Relaxed structures from a DFT study of interstitial Cu at the coherent twin boundary on (111) in C (Fd-3m)

They can include metastable forms and reference structures, such as a clean host or a free molecule. Learned potentials proposed many of the starting structures, and made any amorphous part.

A guest at one site (C432Cu, charge +1), relaxed in r2SCAN:
433
Lattice="7.5515 -4.3599 0 0 8.7197 0 0 0 37.0507" pbc="T T T"
C 3.776 -2.18 1.514
C 6.293 -2.18 1.514
C 0 0 1.514
C 2.518 0 1.514
C 5.035 0 1.514
C 1.259 2.18 1.514
C 3.776 2.18 1.514
C 6.293 2.18 1.514
C 0 4.36 1.514
C 2.518 4.36 1.514
C 5.035 4.36 1.514
C 1.259 6.54 1.514
C 5.035 -2.906 2.025
C 1.259 -0.727 2.025
C 3.776 -0.727 2.025
C 6.294 -0.727 2.025
C 0.001 1.453 2.025
C 2.518 1.453 2.025
C 5.035 1.453 2.025
C 1.259 3.633 2.025
C 3.776 3.633 2.025
C 6.294 3.633 2.025
C 0.001 5.813 2.025
C 2.518 5.813 2.025
C 5.036 -2.906 3.561
C 1.26 -0.727 3.561
C 3.777 -0.727 3.561
C 6.294 -0.727 3.561
C 0.002 1.453 3.561
C 2.519 1.453 3.561
C 5.036 1.453 3.561
C 1.26 3.633 3.561
C 3.777 3.633 3.561
C 6.294 3.633 3.561
C 0.002 5.813 3.561
C 2.519 5.813 3.561
C 6.295 -3.633 4.073
C 2.519 -1.453 4.073
C 5.036 -1.453 4.073
C 1.26 0.727 4.073
C 3.777 0.727 4.073
C 6.295 0.727 4.073
C 0.002 2.907 4.073
C 2.519 2.907 4.073
C 5.036 2.907 4.073
C 1.26 5.087 4.073
C 3.778 5.087 4.073
C 0.002 7.267 4.073
C 6.295 -3.633 5.609
C 2.52 -1.453 5.609
C 5.037 -1.453 5.609
C 1.261 0.727 5.609
C 3.778 0.727 5.609
C 6.295 0.727 5.609
C 0.003 2.907 5.609
C 2.52 2.907 5.609
C 5.037 2.907 5.609
C 1.261 5.087 5.609
C 3.778 5.087 5.609
C 0.003 7.267 5.609
C 3.779 -2.18 6.121
C 6.296 -2.18 6.121
C 0.003 0 6.121
C 2.52 0 6.121
C 5.037 0 6.121
C 1.261 2.18 6.121
C 3.779 2.18 6.121
C 6.296 2.18 6.121
C 0.003 4.36 6.121
C 2.52 4.36 6.121
C 5.037 4.36 6.121
C 1.261 6.54 6.121
C 3.779 -2.18 7.656
C 6.297 -2.18 7.656
C 0.004 0 7.656
C 2.521 0 7.656
C 5.038 0 7.656
C 1.262 2.18 7.656
C 3.779 2.18 7.656
C 6.296 2.18 7.656
C 0.004 4.36 7.656
C 2.521 4.36 7.656
C 5.038 4.36 7.656
C 1.262 6.54 7.656
C 5.038 -2.907 8.171
C 1.262 -0.727 8.171
C 3.78 -0.727 8.171
C 6.297 -0.726 8.171
C 0.004 1.453 8.171
C 2.521 1.453 8.171
C 5.038 1.453 8.171
C 1.262 3.634 8.171
C 3.779 3.633 8.171
C 6.297 3.633 8.171
C 0.004 5.813 8.171
C 2.521 5.813 8.171
C 5.039 -2.907 9.731
C 1.264 -0.727 9.732
C 3.781 -0.727 9.731
C 6.298 -0.726 9.732
C 0.005 1.454 9.732
C 2.522 1.453 9.731
C 5.039 1.453 9.731
C 1.263 3.634 9.731
C 3.78 3.633 9.732
C 6.298 3.633 9.732
C 0.005 5.814 9.731
C 2.522 5.813 9.731
C 3.782 -2.18 10.246
C 6.298 -2.179 10.247
C 0.005 0 10.247
C 2.523 0 10.246
C 5.039 0.001 10.247
C 1.263 2.18 10.246
C 3.78 2.18 10.247
C 6.298 2.18 10.246
C 0.005 4.361 10.246
C 2.522 4.36 10.247
C 5.039 4.36 10.247
C 1.264 6.539 10.246
C 3.783 -2.181 11.78
C 6.299 -2.178 11.782
C 0.006 0 11.783
C 2.525 -0.001 11.781
C 5.04 0.001 11.783
C 1.264 2.181 11.781
C 3.78 2.179 11.782
C 6.298 2.18 11.781
C 0.006 4.362 11.781
C 2.522 4.36 11.783
C 5.039 4.359 11.782
C 1.266 6.539 11.781
C 6.298 -3.632 12.293
C 2.528 -1.456 12.29
C 5.041 -1.452 12.294
C 1.267 0.728 12.292
C 3.782 0.727 12.296
C 6.298 0.729 12.294
C 0.006 2.911 12.291
C 2.521 2.906 12.294
C 5.037 2.905 12.292
C 1.265 5.087 12.296
C 3.781 5.086 12.294
C 0.006 7.264 12.292
C 6.297 -3.631 13.828
C 2.532 -1.458 13.824
C 5.041 -1.45 13.832
C 1.27 0.728 13.827
C 3.783 0.726 13.836
C 6.298 0.73 13.832
C 0.007 2.915 13.825
C 2.521 2.906 13.833
C 5.035 2.903 13.827
C 1.266 5.087 13.835
C 3.781 5.085 13.832
C 0.008 7.262 13.827
C 5.037 -2.904 14.343
C 1.28 -0.735 14.324
C 3.785 -0.727 14.347
C 6.299 -0.718 14.341
C 0.009 1.466 14.326
C 2.526 1.455 14.349
C 5.038 1.452 14.348
C 1.265 3.637 14.348
C 3.776 3.63 14.342
C 6.292 3.626 14.329
C 0.007 5.811 14.348
C 2.527 5.811 14.346
C 1.288 -0.739 15.846
C 0.011 1.472 15.849
C 5.034 -2.902 15.88
C 3.787 -0.727 15.892
C 6.299 -0.714 15.88
C 2.528 1.456 15.894
C 5.038 1.452 15.894
C 1.266 3.638 15.893
C 3.773 3.628 15.88
C 6.289 3.622 15.855
C 0.008 5.808 15.893
C 2.528 5.809 15.89
C 0.027 -0.009 16.275
C 3.78 -2.178 16.412
C 6.296 -2.154 16.372
C 2.534 -0.002 16.398
C 5.04 0.002 16.413
C 1.269 2.19 16.399
C 3.785 2.182 16.415
C 6.295 2.172 16.399
C 0.006 4.358 16.414
C 2.524 4.359 16.413
C 5.02 4.352 16.373
C 1.275 6.53 16.395
C 0.048 0.028 17.702
C 6.283 -2.145 17.918
C 5.013 4.364 17.912
C 1.284 6.513 17.947
C 3.777 -2.177 17.969
C 2.544 0.001 17.951
C 5.038 0 17.972
C 1.277 2.199 17.953
C 3.789 2.186 17.974
C 6.294 2.157 17.952
C 0.005 4.351 17.973
C 2.525 4.358 17.971
C 6.241 -3.582 18.197
C 1.32 0.761 18.402
C 0.023 7.166 18.4
C 2.52 -1.452 18.489
C 5.029 -1.447 18.487
C 3.79 0.732 18.49
C 6.293 0.713 18.492
C 0.001 2.895 18.491
C 2.53 2.915 18.491
C 5.053 2.919 18.492
C 1.268 5.069 18.49
C 3.775 5.093 18.486
Cu 7.265 4.386 19.388
C 2.534 -1.463 20.053
C 5.023 -1.439 20.055
C 7.54 -1.442 20.068
C 1.314 0.745 20.101
C 3.779 0.729 20.051
C 6.283 0.719 20.053
C 2.514 2.91 20.051
C 5.014 2.909 20.076
C 1.262 5.068 20.053
C 3.761 5.086 20.054
C 0.048 7.15 20.138
C 6.182 -3.548 20.392
C 4.959 -2.862 20.627
C 3.776 -0.719 20.571
C 6.28 -0.723 20.576
C 7.55 1.399 20.598
C 2.537 1.467 20.583
C 5.03 1.45 20.576
C 1.259 3.629 20.575
C 3.76 3.637 20.577
C 2.512 5.805 20.572
C 1.308 7.956 20.621
C 7.533 -2.832 20.701
C 6.199 3.607 20.732
C 3.77 -0.723 22.131
C 6.284 -0.724 22.134
C 5.028 1.45 22.133
C 7.546 1.435 22.148
C 2.519 1.457 22.139
C 1.256 3.633 22.133
C 3.764 3.634 22.134
C 2.51 5.811 22.131
C 0.011 1.477 22.197
C 6.273 3.608 22.21
C 4.996 5.833 22.177
C 1.265 7.986 22.153
C 5.026 0 22.647
C 3.772 2.181 22.65
C 2.51 4.36 22.647
C 6.278 -2.167 22.675
C 2.518 0.003 22.654
C 7.546 -0.008 22.655
C 1.267 2.19 22.674
C 6.285 2.16 22.678
C 5.01 4.363 22.68
C 1.254 6.53 22.655
C 3.754 6.549 22.669
C -0.001 8.717 22.67
C 6.282 -2.174 24.205
C 2.514 0.002 24.196
C 5.027 0 24.193
C 7.546 -0.005 24.197
C 1.262 2.185 24.205
C 3.771 2.181 24.194
C 6.286 2.168 24.207
C 2.51 4.361 24.193
C 5.019 4.362 24.207
C 7.549 4.358 24.203
C 1.253 6.536 24.196
C 3.76 6.545 24.203
C 5.024 -1.45 24.713
C 7.547 -1.452 24.713
C 1.257 0.728 24.712
C 3.771 0.728 24.707
C 6.286 0.72 24.714
C 2.515 2.909 24.712
C 5.027 2.904 24.713
C 7.546 2.902 24.711
C 1.252 5.084 24.708
C 3.764 5.089 24.714
C 6.285 5.088 24.711
C 2.508 7.268 24.712
C 5.027 -1.452 26.247
C 7.547 -1.453 26.248
C 1.255 0.727 26.247
C 3.771 0.727 26.245
C 6.287 0.723 26.248
C 2.514 2.908 26.247
C 5.028 2.905 26.247
C 7.546 2.905 26.247
C 1.253 5.086 26.245
C 3.767 5.088 26.248
C 6.287 5.087 26.246
C 2.509 7.268 26.247
C 7.547 -2.907 26.761
C 3.769 -0.726 26.762
C 6.287 -0.728 26.763
C 2.513 1.454 26.761
C 5.029 1.452 26.762
C 7.546 1.452 26.761
C 1.254 3.633 26.762
C 3.77 3.634 26.763
C 6.287 3.633 26.761
C 2.51 5.814 26.762
C 5.028 5.814 26.761
C 1.253 7.993 26.763
C 7.547 -2.907 28.322
C 3.771 -0.726 28.323
C 6.288 -0.727 28.323
C 2.513 1.454 28.322
C 5.03 1.453 28.323
C 7.547 1.453 28.322
C 1.254 3.633 28.323
C 3.771 3.634 28.323
C 6.288 3.633 28.322
C 2.512 5.813 28.323
C 5.029 5.813 28.322
C 1.254 7.993 28.323
C 5.03 -1.453 28.838
C 7.547 -1.453 28.838
C 1.254 0.727 28.837
C 3.771 0.727 28.838
C 6.288 0.726 28.838
C 2.513 2.907 28.838
C 5.03 2.906 28.838
C 7.547 2.906 28.837
C 1.254 5.086 28.838
C 3.771 5.087 28.838
C 6.288 5.086 28.837
C 2.512 7.267 28.838
C 5.031 -1.453 30.373
C 7.548 -1.453 30.373
C 1.255 0.727 30.373
C 3.772 0.727 30.373
C 6.289 0.727 30.373
C 2.514 2.907 30.373
C 5.031 2.907 30.373
C 7.548 2.907 30.373
C 1.255 5.086 30.373
C 3.772 5.087 30.373
C 6.289 5.086 30.373
C 2.513 7.267 30.373
C 6.289 -2.18 30.884
C 2.514 0 30.884
C 5.031 0 30.884
C 7.548 0 30.884
C 1.255 2.18 30.884
C 3.772 2.18 30.884
C 6.29 2.18 30.884
C 2.514 4.36 30.884
C 5.031 4.36 30.884
C 7.548 4.36 30.884
C 1.255 6.54 30.884
C 3.772 6.54 30.885
C 6.29 -2.18 32.421
C 2.515 0 32.421
C 5.032 0 32.421
C 7.549 0 32.421
C 1.256 2.18 32.421
C 3.773 2.18 32.421
C 6.29 2.18 32.421
C 2.515 4.36 32.421
C 5.032 4.36 32.421
C 7.549 4.36 32.421
C 1.256 6.54 32.421
C 3.773 6.54 32.421
C 7.549 -2.907 32.932
C 3.773 -0.727 32.932
C 6.291 -0.727 32.932
C 2.515 1.453 32.932
C 5.032 1.453 32.932
C 7.549 1.453 32.932
C 1.256 3.633 32.932
C 3.773 3.633 32.932
C 6.291 3.633 32.932
C 2.515 5.813 32.932
C 5.032 5.813 32.932
C 1.256 7.993 32.932
C 5.033 -2.907 34.469
C 7.55 -2.907 34.469
C 1.257 -0.727 34.469
C 3.774 -0.727 34.469
C 6.291 -0.727 34.469
C 2.516 1.453 34.469
C 5.033 1.453 34.469
C 7.55 1.453 34.469
C 1.257 3.633 34.469
C 3.774 3.633 34.469
C 6.291 3.633 34.469
C 2.516 5.813 34.469
C 6.292 -3.633 34.98
C 2.516 -1.453 34.98
C 5.033 -1.453 34.98
C 7.55 -1.453 34.98
C 1.257 0.727 34.98
C 3.774 0.727 34.98
C 6.292 0.727 34.98
C 2.516 2.907 34.98
C 5.033 2.907 34.98
C 7.55 2.907 34.98
C 1.257 5.087 34.98
C 3.774 5.087 34.98
C 6.292 -3.633 36.516
C 2.517 -1.453 36.516
C 5.034 -1.453 36.516
C 1.258 0.727 36.516
C 3.775 0.727 36.516
C 6.292 0.727 36.516
C -0.001 2.907 36.516
C 2.517 2.907 36.516
C 5.034 2.907 36.516
C 1.258 5.087 36.516
C 3.775 5.087 36.516
C -0.001 7.267 36.516
C 3.775 -2.18 37.028
C 6.293 -2.18 37.028
C 0 0 37.028
C 2.517 0 37.028
C 5.034 0 37.028
C 1.258 2.18 37.028
C 3.775 2.18 37.028
C 6.293 2.18 37.028
C 0 4.36 37.028
C 2.517 4.36 37.028
C 5.034 4.36 37.028
C 1.258 6.54 37.028

A guest at one site (C432Cu, charge +1), relaxed in r2SCAN:
433
Lattice="7.5515 -4.3599 0 0 8.7197 0 0 0 37.0507" pbc="T T T"
C 6.284 -2.168 -0.003
C 2.563 0.053 0.01
C 6.232 2.146 0.034
C 1.26 2.267 0.037
C 1.246 6.506 0.086
C 7.421 4.364 0.176
C 3.77 -2.168 1.546
C 5.028 0.008 1.545
C 3.771 2.194 1.546
C 7.537 -4.324 1.633
C 6.284 -2.165 1.551
C 2.52 0.021 1.555
C 7.543 0.012 1.551
C 1.254 2.218 1.572
C 6.259 2.173 1.588
C 2.514 4.375 1.55
C 5.02 4.371 1.552
C 1.271 6.533 1.599
C 5.027 -2.894 2.062
C 7.544 -2.873 2.096
C 1.261 -0.712 2.083
C 3.773 -0.716 2.062
C 6.285 -0.714 2.063
C 2.513 1.475 2.067
C 5.015 1.456 2.081
C 7.54 1.456 2.084
C 3.768 3.645 2.064
C 6.268 3.641 2.099
C 1.253 3.658 2.076
C 2.523 5.819 2.085
C 5.027 -2.894 3.607
C 7.545 -2.882 3.623
C 1.258 -0.713 3.617
C 3.771 -0.716 3.607
C 6.286 -0.714 3.608
C 2.512 1.468 3.61
C 5.02 1.46 3.617
C 7.543 1.461 3.618
C 3.768 3.644 3.609
C 6.277 3.642 3.624
C 1.253 3.652 3.615
C 2.519 5.821 3.619
C 6.284 -3.619 4.127
C 2.515 -1.443 4.126
C 5.028 -1.442 4.12
C 7.545 -1.435 4.129
C 1.254 0.742 4.126
C 3.767 0.736 4.125
C 6.283 0.736 4.126
C 2.511 2.92 4.123
C 5.022 2.915 4.13
C 7.544 2.917 4.125
C 1.254 5.099 4.129
C 3.773 5.096 4.126
C 6.286 -3.621 5.663
C 2.514 -1.443 5.663
C 5.029 -1.443 5.66
C 7.546 -1.439 5.664
C 1.254 0.739 5.662
C 3.769 0.736 5.663
C 6.286 0.736 5.663
C 2.512 2.918 5.662
C 5.026 2.915 5.665
C 7.546 2.917 5.662
C 1.254 5.098 5.664
C 3.773 5.096 5.663
C 7.546 -4.349 6.173
C 3.772 -2.17 6.174
C 6.288 -2.169 6.174
C 2.512 0.01 6.175
C 5.028 0.009 6.174
C 7.546 0.011 6.176
C 1.254 2.191 6.174
C 3.769 2.189 6.175
C 6.287 2.189 6.174
C 2.513 4.37 6.174
C 5.029 4.369 6.176
C 1.254 6.55 6.174
C 7.547 -4.351 7.709
C 3.772 -2.171 7.71
C 6.289 -2.171 7.71
C 2.513 0.009 7.71
C 5.03 0.008 7.71
C 7.547 0.01 7.711
C 1.254 2.189 7.71
C 3.771 2.188 7.71
C 6.289 2.189 7.71
C 2.513 4.369 7.71
C 5.03 4.368 7.71
C 1.255 6.549 7.71
C 5.031 -2.898 8.225
C 7.548 -2.898 8.225
C 1.255 -0.718 8.225
C 3.772 -0.718 8.225
C 6.289 -0.718 8.225
C 2.513 1.462 8.226
C 5.03 1.461 8.225
C 7.548 1.462 8.225
C 1.255 3.642 8.225
C 3.772 3.641 8.225
C 6.289 3.642 8.225
C 2.514 5.822 8.225
C 5.032 -2.9 9.786
C 7.549 -2.899 9.786
C 1.256 -0.72 9.786
C 3.773 -0.72 9.786
C 6.29 -0.72 9.786
C 2.514 1.46 9.786
C 5.032 1.46 9.786
C 7.549 1.46 9.786
C 1.256 3.64 9.786
C 3.773 3.64 9.786
C 6.29 3.64 9.786
C 2.515 5.82 9.786
C 7.549 -4.353 10.301
C 3.773 -2.173 10.301
C 6.29 -2.173 10.301
C 2.515 0.007 10.301
C 5.032 0.007 10.301
C 7.549 0.007 10.301
C 1.256 2.187 10.301
C 3.773 2.186 10.301
C 6.29 2.187 10.301
C 2.515 4.366 10.301
C 5.032 4.366 10.301
C 1.256 6.546 10.301
C 7.55 -4.355 11.837
C 3.774 -2.175 11.837
C 6.292 -2.175 11.837
C 2.516 0.005 11.837
C 5.033 0.005 11.837
C 7.55 0.005 11.837
C 1.257 2.185 11.837
C 3.774 2.185 11.837
C 6.291 2.185 11.837
C 2.516 4.365 11.837
C 5.033 4.365 11.837
C 1.257 6.545 11.837
C 6.292 -3.628 12.348
C 2.516 -1.448 12.348
C 5.033 -1.448 12.348
C 7.55 -1.448 12.348
C 1.257 0.732 12.348
C 3.775 0.732 12.348
C 6.292 0.732 12.348
C 2.516 2.911 12.348
C 5.033 2.911 12.348
C 7.55 2.911 12.348
C 1.257 5.091 12.348
C 3.775 5.091 12.348
C 6.293 -3.63 13.885
C 2.517 -1.45 13.885
C 5.034 -1.45 13.885
C 1.258 0.73 13.885
C 3.776 0.73 13.885
C 6.293 0.73 13.885
C 0 2.91 13.885
C 2.517 2.91 13.885
C 5.034 2.91 13.885
C 1.258 5.09 13.885
C 3.776 5.09 13.885
C 0 7.27 13.885
C 5.035 -2.903 14.397
C 1.259 -0.723 14.397
C 3.776 -0.723 14.397
C 6.293 -0.723 14.397
C 0 1.456 14.397
C 2.517 1.456 14.397
C 5.035 1.456 14.397
C 1.259 3.636 14.397
C 3.776 3.636 14.397
C 6.293 3.636 14.397
C 0 5.816 14.397
C 2.517 5.816 14.397
C 5.036 -2.905 15.933
C 1.26 -0.725 15.933
C 3.777 -0.725 15.933
C 6.294 -0.725 15.933
C 0.001 1.455 15.933
C 2.518 1.455 15.933
C 5.036 1.455 15.933
C 1.26 3.635 15.933
C 3.777 3.635 15.933
C 6.294 3.635 15.933
C 0.001 5.815 15.933
C 2.518 5.815 15.933
C 3.777 -2.178 16.445
C 6.294 -2.178 16.445
C 0.001 0.001 16.445
C 2.519 0.001 16.445
C 5.036 0.001 16.445
C 1.26 2.181 16.445
C 3.777 2.181 16.445
C 6.294 2.181 16.445
C 0.001 4.361 16.445
C 2.519 4.361 16.445
C 5.036 4.361 16.445
C 1.26 6.541 16.445
C 3.778 -2.18 17.982
C 6.295 -2.18 17.982
C 0.002 0 17.982
C 2.52 0 17.982
C 5.037 0 17.982
C 1.261 2.18 17.982
C 3.778 2.18 17.982
C 6.295 2.18 17.982
C 0.002 4.36 17.982
C 2.52 4.36 17.982
C 5.037 4.36 17.982
C 1.261 6.54 17.982
C 6.296 -3.633 18.493
C 2.52 -1.453 18.493
C 5.037 -1.454 18.493
C 1.261 0.726 18.493
C 3.779 0.726 18.493
C 6.296 0.726 18.493
C 0.003 2.906 18.493
C 2.52 2.906 18.493
C 5.037 2.906 18.493
C 1.261 5.086 18.493
C 3.779 5.086 18.493
C 0.003 7.266 18.493
C 6.297 -3.635 20.03
C 2.521 -1.455 20.03
C 5.038 -1.455 20.03
C 1.262 0.725 20.03
C 3.78 0.725 20.03
C 6.297 0.725 20.03
C 0.004 2.905 20.03
C 2.521 2.905 20.03
C 5.038 2.905 20.03
C 1.262 5.085 20.03
C 3.78 5.085 20.03
C 0.004 7.265 20.03
C 5.038 -2.908 20.541
C 1.263 -0.729 20.541
C 3.78 -0.729 20.541
C 6.297 -0.729 20.541
C 0.004 1.451 20.541
C 2.521 1.451 20.541
C 5.038 1.451 20.541
C 1.263 3.631 20.541
C 3.78 3.631 20.541
C 6.297 3.631 20.541
C 0.004 5.811 20.541
C 2.521 5.811 20.541
C 5.039 -2.91 22.078
C 1.264 -0.73 22.078
C 3.781 -0.73 22.078
C 6.298 -0.73 22.078
C 0.005 1.45 22.078
C 2.522 1.45 22.078
C 5.039 1.45 22.078
C 1.264 3.63 22.078
C 3.781 3.63 22.078
C 6.298 3.63 22.078
C 0.005 5.81 22.078
C 2.522 5.81 22.078
C 3.781 -2.184 22.59
C 6.298 -2.184 22.59
C 0.005 -0.004 22.59
C 2.523 -0.004 22.59
C 5.04 -0.004 22.59
C 1.264 2.176 22.59
C 3.781 2.176 22.59
C 6.298 2.176 22.59
C 0.005 4.356 22.59
C 2.523 4.356 22.59
C 5.04 4.356 22.59
C 1.264 6.536 22.59
C 6.299 -2.185 24.126
C 2.524 -0.005 24.126
C 5.041 -0.005 24.126
C 1.265 2.175 24.126
C 3.782 2.175 24.126
C 6.299 2.175 24.127
C 0.006 4.355 24.126
C 2.524 4.355 24.126
C 5.041 4.355 24.126
C 1.265 6.535 24.127
C 3.782 6.535 24.126
C 0.006 8.715 24.127
C 5.041 -1.459 24.638
C 1.265 0.721 24.638
C 3.783 0.721 24.638
C 6.3 0.721 24.638
C 0.007 2.901 24.638
C 2.524 2.901 24.638
C 5.041 2.901 24.638
C 1.265 5.081 24.638
C 3.782 5.081 24.638
C 6.299 5.081 24.638
C 0.007 7.261 24.638
C 2.524 7.261 24.638
C 5.042 -1.46 26.173
C 1.266 0.72 26.174
C 3.784 0.72 26.173
C 6.301 0.72 26.173
C 0.007 2.899 26.173
C 2.525 2.9 26.173
C 5.042 2.9 26.173
C 1.266 5.079 26.173
C 3.783 5.08 26.173
C 6.3 5.08 26.174
C 0.008 7.26 26.174
C 2.525 7.26 26.174
C 3.784 -0.733 26.689
C 6.301 -0.734 26.689
C 0.008 1.446 26.688
C 2.526 1.447 26.689
C 5.043 1.447 26.688
C 1.266 3.625 26.688
C 3.783 3.626 26.689
C 6.301 3.627 26.689
C 0.008 5.806 26.689
C 2.525 5.806 26.688
C 5.042 5.807 26.689
C 1.267 7.986 26.689
C 3.787 -0.734 28.25
C 0.008 1.445 28.249
C 2.528 1.446 28.25
C 5.045 1.446 28.248
C 1.268 3.622 28.248
C 0.009 5.803 28.25
C 2.526 5.804 28.248
C 6.302 -0.736 28.251
C 3.784 3.625 28.25
C 6.301 3.626 28.25
C 5.042 5.806 28.25
C 1.268 7.985 28.251
C 5.044 -1.462 28.768
C 1.269 0.72 28.765
C 3.789 0.72 28.763
C 6.302 0.716 28.765
C 0.009 2.895 28.765
C 2.527 2.897 28.767
C 5.043 2.899 28.765
C 1.268 5.072 28.761
C 3.783 5.079 28.765
C 6.3 5.08 28.765
C 0.008 7.258 28.765
C 2.529 7.257 28.764
C 5.045 -1.463 30.307
C 1.271 0.721 30.3
C 3.792 0.721 30.297
C 6.302 0.713 30.301
C 0.009 2.893 30.302
C 2.529 2.896 30.305
C 5.043 2.899 30.301
C 1.269 5.066 30.293
C 3.784 5.078 30.301
C 6.299 5.08 30.3
C 0.008 7.255 30.3
C 2.532 7.256 30.298
C 6.302 -2.189 30.821
C 0.006 -0.002 30.807
C 2.54 -0.002 30.801
C 5.046 -0.01 30.819
C 1.27 2.172 30.82
C 3.789 2.173 30.817
C 6.3 2.167 30.811
C 0.009 4.339 30.809
C 2.528 4.346 30.816
C 5.038 4.355 30.811
C 1.271 6.515 30.793
C 3.788 6.529 30.819
C 0.005 0.001 32.338
C 2.546 0.002 32.328
C 6.296 2.162 32.346
C 0.007 4.333 32.345
C 5.036 4.357 32.346
C 1.274 6.5 32.311
C 6.302 -2.189 32.369
C 5.046 -0.01 32.364
C 1.273 2.176 32.366
C 3.791 2.175 32.361
C 2.53 4.344 32.361
C 3.79 6.527 32.364
C 1.29 -0.732 32.76
C 6.281 3.633 32.837
C 0.005 5.766 32.835
C 3.79 -0.735 32.872
C 6.299 -0.738 32.883
C 5.042 1.442 32.88
C 0.014 1.455 32.882
C 2.537 1.455 32.871
C 1.269 3.626 32.883
C 3.788 3.626 32.88
C 2.534 5.789 32.867
C 5.048 5.802 32.885
C 1.303 7.778 34.169
C 3.787 -0.739 34.423
C 6.286 -0.728 34.442
C 5.041 1.442 34.435
C 7.539 1.37 34.39
C 0.01 1.505 34.44
C 2.562 1.489 34.419
C 1.269 3.638 34.443
C 3.798 3.635 34.439
C 6.284 3.609 34.361
C 2.547 5.768 34.424
C 5.051 5.801 34.443
C 7.519 2.789 34.624
C 2.553 7.2 34.885
C 6.319 -3.647 34.964
C 5.041 -1.463 34.959
C 7.542 -1.423 34.965
C 3.784 0.722 34.957
C 6.283 0.707 34.956
C 1.311 0.967 34.971
C 2.543 2.936 34.96
C 5.045 2.895 34.951
C 1.265 5.079 34.958
C 3.798 5.07 34.959
Cu 0.781 8.175 35.75
C 2.517 -1.45 36.527
C 5.029 -1.448 36.518
C 7.54 -1.43 36.528
C 3.802 0.742 36.518
C 6.283 0.719 36.522
C 2.53 2.948 36.527
C 5.028 2.915 36.519
C 1.247 5.089 36.531
C 3.768 5.097 36.518
C 1.375 0.916 36.575
C 6.26 5.09 36.556
C 7.467 2.838 36.846
C 3.774 -2.173 37.038
C 5.038 0.001 37.038
C 7.539 0.011 37.047
C 3.777 2.199 37.039
C 2.518 4.383 37.044
C 5.01 4.368 37.047
